Relaxed crystal structures

Cs2SnI2Cl2 (I4/mmm), relaxed in r2SCAN:
{"group": "I4/mmm", "cell": {"a": 5.617, "c": 19.122}, "sites": [["Cs", "4e", 0, 0, 0.3704], ["Sn", "2a", 0, 0, 0], ["I", "4e", 0, 0, 0.1662], ["Cl", "4c", 0, 0.5, 0]]}

CsAuICl2 (I4/mmm), relaxed in r2SCAN:
{"group": "I4/mmm", "cell": {"a": 7.773, "c": 11.96}, "sites": [["Cs", "4d", 0, 0.5, 0.25], ["Au", "2a", 0, 0, 0], ["Au", "2b", 0, 0, 0.5], ["Cl", "8h", 0.2124, 0.2124, 0], ["I", "4e", 0, 0, 0.2851]]}

Cs3Bi2I6Cl3 (P-3m1), relaxed in r2SCAN:
{"group": "P-3m1", "cell": {"a": 8.341, "c": 10.106}, "sites": [["Cs", "1a", 0, 0, 0], ["Cs", "2d", "1/3", "2/3", 0.6884], ["Bi", "2d", "1/3", "2/3", 0.1631], ["Cl", "3e", 0.5, 0, 0], ["I", "6i", 0.1646, 0.8354, 0.3263]]}

CsSnI2Cl (P4/mmm), relaxed in r2SCAN:
{"group": "P4/mmm", "cell": {"a": 6.27, "c": 5.524}, "sites": [["Cs", "1d", 0.5, 0.5, 0.5], ["Sn", "1a", 0, 0, 0], ["I", "2f", 0, 0.5, 0], ["Cl", "1b", 0, 0, 0.5]]}

ZrICl (R3m), relaxed in r2SCAN:
{"group": "R3m", "cell": {"a": 3.634, "c": 21.514}, "sites": [["Zr", "3a", 0, 0, 0], ["Cl", "3a", 0, 0, 0.257], ["I", "3a", 0, 0, 0.4262]]}
